Relaxed crystal structures

Li2TiTeO6 (Pnn2), relaxed in HSE06:
{"group": "Pnn2", "cell": {"a": 4.897, "b": 5.059, "c": 8.398}, "sites": [["Li", "2a", 0, 0, 0], ["Li", "2b", 0, 0.5, 0.364], ["Ti", "2a", 0, 0, 0.5841], ["Te", "2b", 0, 0.5, 0.7792], ["O", "4c", 0.2001, 0.1816, 0.7666], ["O", "4c", 0.2032, 0.6753, 0.612], ["O", "4c", 0.2422, 0.6445, 0.936]]}

Li2TiTeO6 (P2/c), relaxed in HSE06:
{"group": "P2/c", "cell": {"a": 4.925, "b": 8.385, "c": 5.069, "beta": 90.09}, "sites": [["Li", "2e", 0, 0.2119, 0.25], ["Li", "2f", 0.5, 0.3366, 0.25], ["Ti", "2e", 0, 0.5746, 0.25], ["Te", "2f", 0.5, 0.8954, 0.25], ["O", "4g", 0.1954, 0.4165, 0.0743], ["O", "4g", 0.2612, 0.2488, 0.5968], ["O", "4g", 0.2953, 0.0729, 0.074]]}

Ba2Sr2CaTi5O15 (Pm), relaxed in HSE06:
{"group": "Pm", "cell": {"a": 8.775, "b": 3.899, "c": 8.938, "beta": 88.63}, "sites": [["Ba", "1a", 0, 0, 0], ["Ba", "1a", 0.2023, 0, 0.3991], ["Sr", "1a", 0.3988, 0, 0.791], ["Sr", "1a", 0.5984, 0, 0.1884], ["Ca", "1a", 0.788, 0, 0.5736], ["Ti", "1b", 0.0927, 0.5, 0.6936], ["Ti", "1b", 0.3038, 0.5, 0.0882], ["Ti", "1b", 0.5016, 0.5, 0.4941], ["Ti", "1b", 0.6969, 0.5, 0.8861], ["Ti", "1b", 0.895, 0.5, 0.2964], ["O", "1a", 0.1094, 0, 0.7075], ["O", "1a", 0.3109, 0, 0.1055], ["O", "1a", 0.5162, 0, 0.5107], ["O", "1a", 0.7004, 0, 0.9064], ["O", "1a", 0.8974, 0, 0.3169], ["O", "1b", 0.1031, 0.5, 0.2072], ["O", "1b", 0.2128, 0.5, 0.9079], ["O", "1b", 0.3096, 0.5, 0.6065], ["O", "1b", 0.4196, 0.5, 0.3075], ["O", "1b", 0.5053, 0.5, 1.0046], ["O", "1b", 0.6076, 0.5, 0.708], ["O", "1b", 0.7124, 0.5, 0.422], ["O", "1b", 0.7976, 0.5, 0.119], ["O", "1b", 0.905, 0.5, 0.8083], ["O", "1b", 1.0015, 0.5, 0.5148]]}

Ba2Sr2CaTi5O15 (Amm2), relaxed in HSE06:
{"group": "Amm2", "cell": {"a": 19.496, "b": 5.573, "c": 5.608}, "sites": [["Ba", "4c", 0.1993, 0, 0], ["Sr", "4c", 0.401, 0, 0.0069], ["Ca", "2a", 0, 0, 0.0398], ["Ti", "2b", 0.5, 0, 0.5117], ["Ti", "4c", 0.0966, 0, 0.5139], ["Ti", "4c", 0.3022, 0, 0.5115], ["O", "2a", 0, 0, 0.4695], ["O", "4c", 0.1995, 0, 0.4882], ["O", "4c", 0.4009, 0, 0.4812], ["O", "4e", 0.5, 0.2477, 0.7333], ["O", "8f", 0.0946, 0.2489, 0.7308], ["O", "8f", 0.3034, 0.2472, 0.7336]]}
